Relaxed structures: Fm-3m BaTe(100) on P4/ncc Sr3SiO5(100)

6 cells of BaTe(100) on 2 of Sr3SiO5(100), with [001] along [010]; the film is strained by +2.4% and −1.7% in the plane and +0.2% along its normal. The learned potential PET-MAD placed the film on the substrate, for up to three pairs of terminations. DFT then relaxed up to 6 Å on each side of the interface, with the rest of the substrate held and the rest of the film rigid, and the same atoms of each slab alone.

The interface (36 Ba, 120 O, 24 Si, 72 Sr and 36 Te atoms), relaxed in r2SCAN+rVV10:
288
Lattice="6.9025 0 0 0 21.5743 0 0 0 53.76" pbc="T T F"
Sr 4.729 2.333 7.045
Sr 2.176 7.723 7.045
Sr 4.729 13.12 7.045
Sr 2.176 18.51 7.045
O 2.032 5.177 7.402
O 4.874 10.574 7.404
O 2.032 15.964 7.402
O 4.874 21.361 7.404
O 2.456 0.977 7.485
O 4.451 6.366 7.482
O 2.456 11.764 7.485
O 4.451 17.153 7.482
Si 3.523 0.036 8.28
O 6.629 2.451 8.293
Si 3.382 5.429 8.28
O 0.276 7.843 8.292
Si 3.523 10.823 8.28
O 6.629 13.239 8.293
Si 3.382 16.216 8.28
O 0.276 18.63 8.292
Sr 6.69 5.361 8.373
Sr 0.217 10.761 8.373
Sr 6.69 16.148 8.373
Sr 0.217 21.548 8.373
O 4.118 4.04 8.728
O 2.786 9.432 8.723
O 4.118 14.827 8.728
O 2.786 20.22 8.723
Sr 2.041 2.693 9.417
Sr 4.866 8.086 9.412
Sr 2.041 13.48 9.417
Sr 4.866 18.874 9.412
O 3.978 0.961 9.557
O 2.927 6.358 9.554
O 3.978 11.748 9.557
O 2.927 17.145 9.554
Sr 5.478 2.701 10.465
Sr 1.428 8.096 10.464
Sr 5.478 13.489 10.465
Sr 1.428 18.883 10.464
O 0.696 4.364 10.626
O 6.21 9.758 10.624
O 0.696 15.151 10.626
O 6.21 20.545 10.624
O 1.068 0.925 10.906
O 5.834 6.317 10.905
O 1.068 11.712 10.906
O 5.834 17.104 10.905
Si 0.01 5.377 11.698
Si 6.894 10.771 11.698
Si 0.01 16.164 11.698
Si 6.894 21.558 11.698
Sr 3.45 0.064 11.78
O 3.414 3.016 11.764
Sr 3.454 5.458 11.778
O 3.488 8.409 11.765
Sr 3.45 10.851 11.78
O 3.414 13.803 11.764
Sr 3.454 16.245 11.778
O 3.488 19.196 11.765
O 5.826 0.995 12.431
O 1.076 6.388 12.431
O 5.826 11.782 12.431
O 1.076 17.176 12.431
O 6.178 4.399 12.782
O 0.725 9.792 12.782
O 6.178 15.186 12.782
O 0.725 20.579 12.782
Sr 1.28 2.697 12.986
Sr 5.623 8.09 12.986
Sr 1.28 13.484 12.986
Sr 5.623 18.878 12.986
Sr 4.731 2.697 13.878
Sr 2.172 8.09 13.878
Sr 4.731 13.484 13.878
Sr 2.172 18.878 13.878
O 2.726 0.995 14.081
O 4.176 6.388 14.081
O 2.726 11.782 14.081
O 4.176 17.176 14.081
O 2.375 4.399 14.433
O 4.527 9.792 14.433
O 2.375 15.186 14.433
O 4.527 20.579 14.433
Si 3.451 0 15.157
O 0 2.415 15.157
Sr 0 5.318 15.157
Si 3.451 5.394 15.157
O 0 7.809 15.157
Sr 0 10.712 15.157
Si 3.451 10.787 15.157
O 0 13.202 15.157
Sr 0 16.105 15.157
Si 3.451 16.181 15.157
O 0 18.596 15.157
Sr 0 21.499 15.157
O 4.527 4.399 15.882
O 2.375 9.792 15.882
O 4.527 15.186 15.882
O 2.375 20.579 15.882
O 4.176 0.995 16.234
O 2.726 6.388 16.234
O 4.176 11.782 16.234
O 2.726 17.176 16.234
Sr 2.172 2.697 16.437
Sr 4.731 8.09 16.437
Sr 2.172 13.484 16.437
Sr 4.731 18.878 16.437
Sr 5.623 2.697 17.329
Sr 1.28 8.09 17.329
Sr 5.623 13.484 17.329
Sr 1.28 18.878 17.329
O 0.725 4.399 17.532
O 6.178 9.792 17.532
O 0.725 15.186 17.532
O 6.178 20.579 17.532
O 1.076 0.995 17.884
O 5.826 6.388 17.884
O 1.076 11.782 17.884
O 5.826 17.176 17.884
Si 0 0 18.609
Sr 3.451 0.075 18.609
O 3.451 2.979 18.609
Si 0 5.394 18.609
Sr 3.451 5.469 18.609
O 3.451 8.372 18.609
Si 0 10.787 18.609
Sr 3.451 10.862 18.609
O 3.451 13.766 18.609
Si 0 16.181 18.609
Sr 3.451 16.256 18.609
O 3.451 19.159 18.609
O 5.826 0.995 19.333
O 1.076 6.388 19.333
O 5.826 11.782 19.333
O 1.076 17.176 19.333
O 6.178 4.399 19.685
O 0.725 9.792 19.685
O 6.178 15.186 19.685
O 0.725 20.579 19.685
Sr 1.28 2.697 19.888
Sr 5.623 8.09 19.888
Sr 1.28 13.484 19.888
Sr 5.623 18.878 19.888
Sr 4.731 2.697 20.78
Sr 2.172 8.09 20.78
Sr 4.731 13.484 20.78
Sr 2.172 18.878 20.78
O 2.726 0.995 20.984
O 4.176 6.388 20.984
O 2.726 11.782 20.984
O 4.176 17.176 20.984
O 2.375 4.399 21.335
O 4.527 9.792 21.335
O 2.375 15.186 21.335
O 4.527 20.579 21.335
O 0.03 7.849 21.941
Si 3.45 5.378 22.045
Sr 6.863 10.698 22.033
Si 3.46 0.004 22.062
O 0.001 2.432 22.132
Sr 6.891 5.382 22.093
Si 3.464 10.803 22.054
O 6.881 13.199 22.061
Sr 0.003 16.069 22.089
Si 3.464 16.175 22.065
O 0.025 18.586 22.107
Sr 0.016 21.522 22.081
O 4.538 4.402 22.76
O 2.368 9.881 22.848
O 4.531 15.187 22.811
O 2.402 20.564 22.774
O 4.193 0.99 23.14
O 2.64 6.319 23.106
O 4.195 11.797 23.111
Sr 4.765 8.046 23.183
O 2.803 17.2 23.158
Sr 2.138 2.708 23.331
Sr 2.101 13.411 23.281
Sr 4.841 18.859 23.318
Sr 1.24 8.072 24.247
O 6.19 9.761 24.287
Sr 1.478 18.912 24.286
Sr 5.521 2.762 24.361
O 6.124 6.448 24.406
Sr 5.576 13.412 24.362
O 0.827 15.191 24.394
O 6.29 20.599 24.503
O 1.335 0.907 24.807
O 5.877 17.086 24.836
O 0.519 4.207 25.033
O 0.683 11.934 25.051
O 3.541 8.227 25.282
Sr 3.188 10.654 25.313
O 3.363 3.097 25.413
O 3.357 13.647 25.358
Sr 3.548 16.09 25.412
Sr 3.693 0.12 25.533
Sr 3.244 5.591 25.452
Si 0.148 16.153 25.523
Si 6.73 10.631 25.584
Si 0.218 21.567 25.554
Si 6.729 5.564 25.66
O 3.713 19.201 25.686
O 1.229 17.216 26.151
O 6.114 1.018 26.322
O 0.969 6.529 26.315
O 0.826 9.584 26.34
O 5.386 11.01 26.445
Sr 5.485 8.121 26.46
Sr 5.929 18.881 26.537
O 5.438 5.347 26.642
O 6.442 15.144 26.644
O 0.935 20.518 26.584
Sr 1.515 2.664 26.702
Sr 1.504 13.563 26.734
Ba 2.575 18.899 28.11
Ba 1.232 8.07 28.669
Te 3.393 0.778 28.904
Te 3.353 15.438 28.908
Ba 6.8 0.532 29.138
Ba 4.576 4.541 29.087
Ba 4.559 11.624 29.071
Te 1.061 4.454 29.305
Te 1.054 11.681 29.281
Ba 6.763 15.476 29.296
Te 4.522 8.102 29.398
Te 6.285 18.794 29.596
Ba 3.761 0.816 32.622
Te 0.314 0.874 32.619
Te 4.123 4.45 32.647
Te 0.7 8.075 32.638
Te 4.129 11.718 32.625
Ba 3.754 15.356 32.645
Ba 0.661 4.506 32.707
Ba 0.668 11.633 32.707
Te 0.317 15.26 32.712
Ba 4.133 8.076 32.764
Ba 0.294 18.868 32.829
Te 3.692 18.874 32.773
Ba 0.485 0.886 36.199
Te 3.936 0.886 36.199
Te 0.485 4.482 36.199
Ba 3.936 4.482 36.199
Ba 0.485 8.077 36.199
Te 3.936 8.077 36.199
Te 0.485 11.673 36.199
Ba 3.936 11.673 36.199
Ba 0.485 15.269 36.199
Te 3.936 15.269 36.199
Te 0.485 18.864 36.199
Ba 3.936 18.864 36.199
Te 0.485 0.886 39.716
Ba 3.936 0.886 39.716
Ba 0.485 4.482 39.716
Te 3.936 4.482 39.716
Te 0.485 8.077 39.716
Ba 3.936 8.077 39.716
Ba 0.485 11.673 39.716
Te 3.936 11.673 39.716
Te 0.485 15.269 39.716
Ba 3.936 15.269 39.716
Ba 0.485 18.864 39.716
Te 3.936 18.864 39.716
Ba 0.488 0.89 43.236
Te 3.94 0.889 43.212
Te 0.489 4.484 43.212
Ba 3.939 4.486 43.236
Ba 0.488 8.081 43.236
Te 3.94 8.08 43.212
Te 0.489 11.676 43.212
Ba 3.939 11.677 43.236
Ba 0.488 15.273 43.236
Te 3.94 15.272 43.212
Te 0.489 18.867 43.212
Ba 3.939 18.869 43.236
Ba 3.938 0.888 46.631
Ba 0.487 4.484 46.631
Ba 3.938 8.08 46.631
Ba 0.487 11.675 46.631
Ba 3.938 15.271 46.631
Ba 0.487 18.867 46.631
Te 0.489 0.89 46.715
Te 3.94 4.486 46.715
Te 0.489 8.081 46.715
Te 3.94 11.677 46.715
Te 0.489 15.273 46.715
Te 3.94 18.869 46.715

The strained slab of Fm-3m BaTe(100) alone (36 Ba and 36 Te atoms), relaxed in r2SCAN+rVV10:
72
Lattice="6.9025 0 0 0 21.5743 0 0 0 30.72" pbc="T T F"
Te 3.954 0.885 6.604
Te 0.503 4.481 6.604
Te 3.954 8.076 6.604
Te 0.503 11.672 6.604
Te 3.954 15.268 6.604
Te 0.503 18.864 6.604
Ba 0.501 0.882 6.687
Ba 3.953 4.478 6.687
Ba 0.501 8.074 6.687
Ba 3.953 11.67 6.687
Ba 0.501 15.265 6.687
Ba 3.953 18.861 6.687
Te 0.501 0.883 10.106
Ba 3.951 0.881 10.081
Ba 0.5 4.477 10.081
Te 3.952 4.479 10.106
Te 0.501 8.075 10.106
Ba 3.951 8.072 10.081
Ba 0.5 11.668 10.081
Te 3.952 11.67 10.106
Te 0.501 15.266 10.106
Ba 3.951 15.264 10.081
Ba 0.5 18.86 10.081
Te 3.952 18.862 10.106
Ba 0.5 0.88 13.601
Te 3.951 0.88 13.601
Te 0.5 4.476 13.601
Ba 3.951 4.476 13.601
Ba 0.5 8.072 13.601
Te 3.951 8.072 13.601
Te 0.5 11.667 13.601
Ba 3.951 11.667 13.601
Ba 0.5 15.263 13.601
Te 3.951 15.263 13.601
Te 0.5 18.859 13.601
Ba 3.951 18.859 13.601
Te 0.5 0.88 17.118
Ba 3.951 0.88 17.118
Ba 0.5 4.476 17.118
Te 3.951 4.476 17.118
Te 0.5 8.072 17.118
Ba 3.951 8.072 17.118
Ba 0.5 11.667 17.118
Te 3.951 11.667 17.118
Te 0.5 15.263 17.118
Ba 3.951 15.263 17.118
Ba 0.5 18.859 17.118
Te 3.951 18.859 17.118
Ba 0.502 0.884 20.638
Te 3.955 0.883 20.614
Te 0.504 4.479 20.614
Ba 3.954 4.48 20.638
Ba 0.502 8.076 20.638
Te 3.955 8.074 20.614
Te 0.504 11.67 20.614
Ba 3.954 11.672 20.638
Ba 0.502 15.267 20.638
Te 3.955 15.266 20.614
Te 0.504 18.862 20.614
Ba 3.954 18.863 20.638
Ba 3.953 0.883 24.033
Ba 0.502 4.478 24.033
Ba 3.953 8.074 24.033
Ba 0.502 11.67 24.033
Ba 3.953 15.266 24.033
Ba 0.502 18.861 24.033
Te 0.503 0.884 24.116
Te 3.955 4.48 24.116
Te 0.503 8.076 24.116
Te 3.955 11.671 24.116
Te 0.503 15.267 24.116
Te 3.955 18.863 24.116

The interface (36 Ba, 120 O, 24 Si, 72 Sr and 36 Te atoms), relaxed in r2SCAN+rVV10:
288
Lattice="6.9025 0 0 0 21.5743 0 0 0 53.76" pbc="T T F"
Sr 1.379 2.728 6.568
Sr 1.379 13.515 6.568
Sr 2.301 7.944 7.33
Sr 2.301 18.732 7.33
O 2.42 0.86 7.444
O 2.42 11.648 7.444
O 4.374 6.329 7.547
O 4.374 17.116 7.547
O 2.122 4.748 7.607
O 2.122 15.535 7.607
O 4.688 10.012 7.668
O 4.688 20.799 7.668
O 0.049 2.483 8.317
O 0.049 13.271 8.317
Si 3.477 0.022 8.383
Si 3.386 5.408 8.442
O 0.256 7.855 8.393
Si 3.477 10.809 8.383
Si 3.386 16.195 8.442
O 0.256 18.642 8.393
Sr 0.043 10.716 8.535
Sr 0.043 21.504 8.535
Sr 6.663 5.446 8.579
Sr 6.663 16.233 8.579
O 2.541 9.627 9.077
O 2.541 20.414 9.077
O 4.21 4.302 9.286
O 4.21 15.089 9.286
O 2.734 6.494 9.498
Sr 4.805 8.144 9.528
O 2.734 17.281 9.498
Sr 4.805 18.931 9.528
O 4.049 0.985 9.569
O 4.049 11.772 9.569
Sr 2.24 2.716 9.736
Sr 2.24 13.504 9.736
Sr 5.567 2.67 10.453
Sr 5.567 13.457 10.453
Sr 1.348 8.122 10.632
Sr 1.348 18.909 10.632
O 0.727 4.368 10.766
O 6.169 9.777 10.772
O 0.727 15.155 10.766
O 6.169 20.564 10.772
O 1.052 0.953 11.041
O 5.871 6.356 11.02
O 1.052 11.74 11.041
O 5.871 17.143 11.02
Si 0.015 5.379 11.827
Sr 3.483 5.466 11.791
Si 6.893 10.784 11.834
Si 0.015 16.166 11.827
Sr 3.483 16.253 11.791
Si 6.893 21.571 11.834
Sr 3.472 0.047 11.851
O 3.437 2.964 11.896
O 3.49 8.368 11.868
Sr 3.472 10.834 11.851
O 3.437 13.751 11.896
O 3.49 19.155 11.868
O 5.826 0.995 12.551
O 1.076 6.388 12.551
O 5.826 11.782 12.551
O 1.076 17.176 12.551
O 6.178 4.399 12.902
O 0.725 9.792 12.902
O 6.178 15.186 12.902
O 0.725 20.579 12.902
Sr 1.28 2.697 13.106
Sr 5.623 8.09 13.106
Sr 1.28 13.484 13.106
Sr 5.623 18.878 13.106
Sr 4.731 2.697 13.998
Sr 2.172 8.09 13.998
Sr 4.731 13.484 13.998
Sr 2.172 18.878 13.998
O 2.726 0.995 14.201
O 4.176 6.388 14.201
O 2.726 11.782 14.201
O 4.176 17.176 14.201
O 2.375 4.399 14.553
O 4.527 9.792 14.553
O 2.375 15.186 14.553
O 4.527 20.579 14.553
Si 3.451 0 15.277
O 0 2.415 15.277
Sr 0 5.318 15.277
Si 3.451 5.394 15.277
O 0 7.809 15.277
Sr 0 10.712 15.277
Si 3.451 10.787 15.277
O 0 13.202 15.277
Sr 0 16.105 15.277
Si 3.451 16.181 15.277
O 0 18.596 15.277
Sr 0 21.499 15.277
O 4.527 4.399 16.002
O 2.375 9.792 16.002
O 4.527 15.186 16.002
O 2.375 20.579 16.002
O 4.176 0.995 16.354
O 2.726 6.388 16.354
O 4.176 11.782 16.354
O 2.726 17.176 16.354
Sr 2.172 2.697 16.557
Sr 4.731 8.09 16.557
Sr 2.172 13.484 16.557
Sr 4.731 18.878 16.557
Sr 5.623 2.697 17.449
Sr 1.28 8.09 17.449
Sr 5.623 13.484 17.449
Sr 1.28 18.878 17.449
O 0.725 4.399 17.653
O 6.178 9.792 17.653
O 0.725 15.186 17.653
O 6.178 20.579 17.653
O 1.076 0.995 18.004
O 5.826 6.388 18.004
O 1.076 11.782 18.004
O 5.826 17.176 18.004
Si 0 0 18.729
Sr 3.451 0.075 18.729
O 3.451 2.979 18.729
Si 0 5.394 18.729
Sr 3.451 5.469 18.729
O 3.451 8.372 18.729
Si 0 10.787 18.729
Sr 3.451 10.862 18.729
O 3.451 13.766 18.729
Si 0 16.181 18.729
Sr 3.451 16.256 18.729
O 3.451 19.159 18.729
O 5.826 0.995 19.454
O 1.076 6.388 19.454
O 5.826 11.782 19.454
O 1.076 17.176 19.454
O 6.178 4.399 19.805
O 0.725 9.792 19.805
O 6.178 15.186 19.805
O 0.725 20.579 19.805
Sr 1.28 2.697 20.008
Sr 5.623 8.09 20.008
Sr 1.28 13.484 20.008
Sr 5.623 18.878 20.008
Sr 4.731 2.697 20.9
Sr 2.172 8.09 20.9
Sr 4.731 13.484 20.9
Sr 2.172 18.878 20.9
O 2.726 0.995 21.104
O 4.176 6.388 21.104
O 2.726 11.782 21.104
O 4.176 17.176 21.104
O 2.375 4.399 21.455
O 4.527 9.792 21.455
O 2.375 15.186 21.455
O 4.527 20.579 21.455
O 6.88 2.424 22.108
O 0.021 7.861 22.126
Si 3.474 0.014 22.177
Sr 0.066 5.381 22.164
Si 3.42 5.421 22.156
Sr 6.89 10.656 22.178
Si 3.451 10.798 22.17
O 0.025 13.148 22.24
Sr 0.033 16.102 22.23
Si 3.467 16.16 22.177
O 0.011 18.629 22.219
Sr 6.877 21.517 22.23
O 4.605 15.21 22.837
O 2.394 9.817 22.94
O 4.491 4.512 22.995
O 2.433 20.617 22.994
O 2.618 6.437 23.146
O 4.227 1.017 23.212
O 4.131 11.806 23.257
O 2.741 17.16 23.276
Sr 2.1 2.639 23.427
Sr 4.827 8.005 23.398
Sr 4.748 18.86 23.417
Sr 2.049 13.379 23.759
Sr 5.704 2.706 24.293
Sr 5.614 13.467 24.287
O 0.774 4.415 24.418
Sr 1.28 8.166 24.424
Sr 1.301 18.911 24.408
O 6.1 9.784 24.521
O 0.776 1.032 24.706
O 0.583 15.231 24.718
O 6.08 20.514 24.66
O 6.357 6.66 24.934
O 5.789 17.267 24.933
Sr 3.258 5.246 25.278
Sr 3.481 10.553 25.423
O 1.151 11.336 25.369
Sr 3.22 0.205 25.523
O 3.436 2.762 25.505
O 3.528 8.075 25.485
O 3.541 13.999 25.492
Si 0.081 5.293 25.611
Sr 3.305 16.334 25.638
Si 6.83 0.033 25.656
Si 6.656 10.628 25.839
Si 6.816 16.28 25.771
O 3.488 19.165 25.929
O 5.652 4.536 26.148
O 5.512 11.754 26.18
O 1.009 17.33 26.416
O 0.916 20.66 26.548
O 5.693 0.808 26.554
O 1.229 5.654 26.721
Sr 5.715 19.021 26.683
Sr 5.262 7.609 26.9
O 5.929 15.587 26.959
O 6.736 9.53 27.062
Sr 4.646 2.863 27.423
Sr 4.696 13.607 27.398
Ba 2.266 19.177 28.238
Ba 1.952 5.402 29.26
Te 2.933 15.708 29.439
Te 2.698 1.307 29.478
Te 2.988 8.938 29.477
Te 5.484 5.375 29.601
Ba 6.42 15.933 29.613
Ba 6.258 0.899 29.711
Ba 6.468 9.18 29.662
Te 5.805 19.232 29.828
Te 6.175 12.478 30.033
Ba 2.648 12.303 30.094
Te 2.492 5.106 33.047
Ba 2.663 1.463 33.083
Te 6.113 1.494 33.105
Ba 5.96 5.113 33.094
Ba 2.754 8.641 33.145
Ba 2.752 16.02 33.13
Te 6.207 8.737 33.174
Te 6.201 15.891 33.182
Ba 6.099 19.446 33.249
Te 2.634 19.498 33.205
Te 2.69 12.306 33.332
Ba 6.141 12.339 33.367
Te 2.663 1.515 36.697
Ba 6.114 1.515 36.697
Ba 2.663 5.111 36.697
Te 6.114 5.111 36.697
Te 2.663 8.707 36.697
Ba 6.114 8.707 36.697
Ba 2.663 12.303 36.697
Te 6.114 12.303 36.697
Te 2.663 15.898 36.697
Ba 6.114 15.898 36.697
Ba 2.663 19.494 36.697
Te 6.114 19.494 36.697
Ba 2.663 1.515 40.214
Te 6.114 1.515 40.214
Te 2.663 5.111 40.214
Ba 6.114 5.111 40.214
Ba 2.663 8.707 40.214
Te 6.114 8.707 40.214
Te 2.663 12.303 40.214
Ba 6.114 12.303 40.214
Ba 2.663 15.898 40.214
Te 6.114 15.898 40.214
Te 2.663 19.494 40.214
Ba 6.114 19.494 40.214
Te 2.666 1.518 43.71
Ba 6.116 1.52 43.734
Ba 2.665 5.115 43.734
Te 6.118 5.114 43.71
Te 2.666 8.71 43.71
Ba 6.116 8.711 43.734
Ba 2.665 12.307 43.734
Te 6.118 12.305 43.71
Te 2.666 15.901 43.71
Ba 6.116 15.902 43.734
Ba 2.665 19.498 43.734
Te 6.118 19.497 43.71
Ba 2.664 1.518 47.129
Ba 6.116 5.114 47.129
Ba 2.664 8.709 47.129
Ba 6.116 12.305 47.129
Ba 2.664 15.901 47.129
Ba 6.116 19.496 47.129
Te 6.117 1.519 47.213
Te 2.666 5.115 47.213
Te 6.117 8.711 47.213
Te 2.666 12.307 47.213
Te 6.117 15.902 47.213
Te 2.666 19.498 47.213

The interface (36 Ba, 120 O, 24 Si, 72 Sr and 36 Te atoms), relaxed in r2SCAN+rVV10:
288
Lattice="6.9025 0 0 0 21.5743 0 0 0 56" pbc="T T F"
Sr 1.399 2.707 7.342
Sr 5.506 8.101 7.346
Sr 1.399 13.494 7.342
Sr 5.506 18.888 7.346
O 2.458 0.873 8.239
O 4.458 6.255 8.241
O 2.458 11.66 8.239
O 4.458 17.042 8.241
O 2.205 4.609 8.422
O 4.707 10.009 8.424
O 2.205 15.396 8.422
O 4.707 20.796 8.424
O 0.094 2.494 9.119
O 6.808 7.885 9.122
O 0.094 13.281 9.119
O 6.808 18.672 9.122
Si 3.485 0.018 9.186
Si 3.422 5.409 9.186
Si 3.485 10.805 9.186
Si 3.422 16.196 9.186
Sr 6.742 5.369 9.433
Sr 0.162 10.765 9.431
Sr 6.742 16.156 9.433
Sr 0.162 21.552 9.431
O 4.326 4.336 10.031
O 2.573 9.728 10.018
O 4.326 15.123 10.031
O 2.573 20.515 10.018
O 4.144 1.005 10.312
O 2.759 6.401 10.305
O 4.144 11.792 10.312
O 2.759 17.189 10.305
Sr 2.308 2.75 10.494
Sr 4.598 8.144 10.494
Sr 2.308 13.537 10.494
Sr 4.598 18.931 10.494
Sr 5.596 2.673 11.256
Sr 1.31 8.068 11.254
Sr 5.596 13.46 11.256
Sr 1.31 18.855 11.254
O 0.75 4.361 11.584
O 6.154 9.755 11.583
O 0.75 15.148 11.584
O 6.154 20.542 11.583
O 1.023 0.96 11.815
O 5.879 6.353 11.815
O 1.023 11.747 11.815
O 5.879 17.14 11.815
Sr 3.433 0.053 12.603
Si 0.019 5.38 12.631
Sr 3.47 5.446 12.599
Sr 3.433 10.84 12.603
Si 6.884 10.774 12.631
Si 0.019 16.167 12.631
Sr 3.47 16.233 12.599
Si 6.884 21.561 12.631
O 3.442 2.951 12.676
O 3.46 8.347 12.676
O 3.442 13.738 12.676
O 3.46 19.134 12.676
O 5.826 0.995 13.345
O 1.076 6.388 13.345
O 5.826 11.782 13.345
O 1.076 17.176 13.345
O 6.178 4.399 13.696
O 0.725 9.792 13.696
O 6.178 15.186 13.696
O 0.725 20.579 13.696
Sr 1.28 2.697 13.899
Sr 5.623 8.09 13.899
Sr 1.28 13.484 13.899
Sr 5.623 18.878 13.899
Sr 4.731 2.697 14.791
Sr 2.172 8.09 14.791
Sr 4.731 13.484 14.791
Sr 2.172 18.878 14.791
O 2.726 0.995 14.995
O 4.176 6.388 14.995
O 2.726 11.782 14.995
O 4.176 17.176 14.995
O 2.375 4.399 15.346
O 4.527 9.792 15.346
O 2.375 15.186 15.346
O 4.527 20.579 15.346
Si 3.451 0 16.071
O 0 2.415 16.071
Sr 0 5.318 16.071
Si 3.451 5.394 16.071
O 0 7.809 16.071
Sr 0 10.712 16.071
Si 3.451 10.787 16.071
O 0 13.202 16.071
Sr 0 16.105 16.071
Si 3.451 16.181 16.071
O 0 18.596 16.071
Sr 0 21.499 16.071
O 4.527 4.399 16.796
O 2.375 9.792 16.796
O 4.527 15.186 16.796
O 2.375 20.579 16.796
O 4.176 0.995 17.147
O 2.726 6.388 17.147
O 4.176 11.782 17.147
O 2.726 17.176 17.147
Sr 2.172 2.697 17.35
Sr 4.731 8.09 17.35
Sr 2.172 13.484 17.35
Sr 4.731 18.878 17.35
Sr 5.623 2.697 18.243
Sr 1.28 8.09 18.243
Sr 5.623 13.484 18.243
Sr 1.28 18.878 18.243
O 0.725 4.399 18.446
O 6.178 9.792 18.446
O 0.725 15.186 18.446
O 6.178 20.579 18.446
O 1.076 0.995 18.797
O 5.826 6.388 18.797
O 1.076 11.782 18.797
O 5.826 17.176 18.797
Si 0 0 19.522
Sr 3.451 0.075 19.522
O 3.451 2.979 19.522
Si 0 5.394 19.522
Sr 3.451 5.469 19.522
O 3.451 8.372 19.522
Si 0 10.787 19.522
Sr 3.451 10.862 19.522
O 3.451 13.766 19.522
Si 0 16.181 19.522
Sr 3.451 16.256 19.522
O 3.451 19.159 19.522
O 5.826 0.995 20.247
O 1.076 6.388 20.247
O 5.826 11.782 20.247
O 1.076 17.176 20.247
O 6.178 4.399 20.598
O 0.725 9.792 20.598
O 6.178 15.186 20.598
O 0.725 20.579 20.598
Sr 1.28 2.697 20.802
Sr 5.623 8.09 20.802
Sr 1.28 13.484 20.802
Sr 5.623 18.878 20.802
Sr 4.731 2.697 21.694
Sr 2.172 8.09 21.694
Sr 4.731 13.484 21.694
Sr 2.172 18.878 21.694
O 2.726 0.995 21.897
O 4.176 6.388 21.897
O 2.726 11.782 21.897
O 4.176 17.176 21.897
O 2.375 4.399 22.249
O 4.527 9.792 22.249
O 2.375 15.186 22.249
O 4.527 20.579 22.249
O 6.883 2.404 22.934
O 0.017 7.857 22.893
O 6.898 13.29 22.941
Si 3.43 5.407 22.953
Sr 6.894 5.364 22.981
Sr 0.02 10.739 22.978
Si 3.473 10.805 22.956
Sr 6.878 16.078 22.959
Si 3.441 16.194 22.968
O 6.867 18.604 22.987
Sr 6.889 21.525 23.016
Si 3.452 21.571 22.965
O 2.377 20.602 23.741
O 4.469 4.438 23.778
O 2.428 9.844 23.777
O 4.495 15.239 23.784
O 2.685 6.428 23.983
O 4.204 11.83 23.999
O 2.716 17.202 24.039
O 4.205 0.965 24.051
Sr 2.134 2.703 24.296
Sr 4.771 8.101 24.285
Sr 2.137 13.505 24.344
Sr 4.725 18.913 24.442
Sr 5.74 2.683 25.118
Sr 1.146 8.047 25.065
Sr 5.742 13.421 25.111
Sr 1.127 18.801 25.056
O 0.716 4.366 25.233
O 6.22 9.766 25.231
O 0.709 15.256 25.365
O 6.105 6.475 25.479
O 0.851 1.034 25.599
O 0.841 11.863 25.553
O 6.214 20.512 25.575
O 5.947 17.235 25.838
Sr 3.592 5.445 26.106
Sr 3.293 10.738 26.116
Sr 3.518 16.154 26.239
Sr 3.286 0.151 26.263
Si 0.042 5.364 26.34
O 3.494 2.823 26.413
O 3.381 8.241 26.38
Si 6.847 10.757 26.37
O 3.54 13.741 26.422
O 3.2 19.177 26.43
Si 6.88 0.05 26.549
Si 0.014 16.134 26.539
O 5.587 11.511 27.099
O 5.828 4.525 27.183
O 1.257 6.089 27.171
O 0.991 9.919 27.313
O 5.74 0.889 27.411
O 1.176 16.843 27.488
O 6.027 15.19 27.568
O 0.98 20.993 27.709
Sr 2.061 8.046 28.171
Sr 4.7 2.854 28.292
Sr 4.74 13.336 28.279
Sr 1.973 18.93 28.271
Ba 0.064 0.542 29.851
Ba 0.183 15.681 29.866
Te 3.415 0.868 30.845
Te 3.517 15.448 30.814
Te 6.322 4.633 31.104
Te 6.389 11.805 31.125
Te 0.204 18.917 31.203
Te 2.926 8.195 31.326
Ba 6.337 8.221 31.262
Ba 2.854 4.566 31.354
Ba 2.912 11.793 31.378
Ba 3.694 18.938 31.507
Ba 3.219 0.976 34.565
Ba 6.508 4.482 34.627
Ba 6.534 11.884 34.646
Ba 3.237 15.379 34.572
Te 6.675 0.957 34.653
Te 3.059 4.574 34.696
Te 6.505 8.189 34.679
Te 3.084 11.783 34.706
Te 6.692 15.403 34.656
Ba 6.799 18.967 34.711
Ba 3.056 8.175 34.759
Te 3.339 18.962 34.761
Te 3.168 0.988 38.18
Ba 6.62 0.988 38.18
Ba 3.168 4.584 38.18
Te 6.62 4.584 38.18
Te 3.168 8.18 38.18
Ba 6.62 8.18 38.18
Ba 3.168 11.775 38.18
Te 6.62 11.775 38.18
Te 3.168 15.371 38.18
Ba 6.62 15.371 38.18
Ba 3.168 18.967 38.18
Te 6.62 18.967 38.18
Ba 3.168 0.988 41.697
Te 6.62 0.988 41.697
Te 3.168 4.584 41.697
Ba 6.62 4.584 41.697
Ba 3.168 8.18 41.697
Te 6.62 8.18 41.697
Te 3.168 11.775 41.697
Ba 6.62 11.775 41.697
Ba 3.168 15.371 41.697
Te 6.62 15.371 41.697
Te 3.168 18.967 41.697
Ba 6.62 18.967 41.697
Te 3.172 0.991 45.193
Ba 6.622 0.992 45.218
Ba 3.171 4.588 45.218
Te 6.623 4.587 45.193
Te 3.172 8.182 45.193
Ba 6.622 8.184 45.218
Ba 3.171 11.78 45.218
Te 6.623 11.778 45.193
Te 3.172 15.374 45.193
Ba 6.622 15.375 45.218
Ba 3.171 18.971 45.218
Te 6.623 18.97 45.193
Ba 3.17 0.991 48.612
Ba 6.621 4.586 48.612
Ba 3.17 8.182 48.612
Ba 6.621 11.778 48.612
Ba 3.17 15.373 48.612
Ba 6.621 18.969 48.612
Te 6.623 0.992 48.696
Te 3.172 4.588 48.696
Te 6.623 8.184 48.696
Te 3.172 11.779 48.696
Te 6.623 15.375 48.696
Te 3.172 18.971 48.696
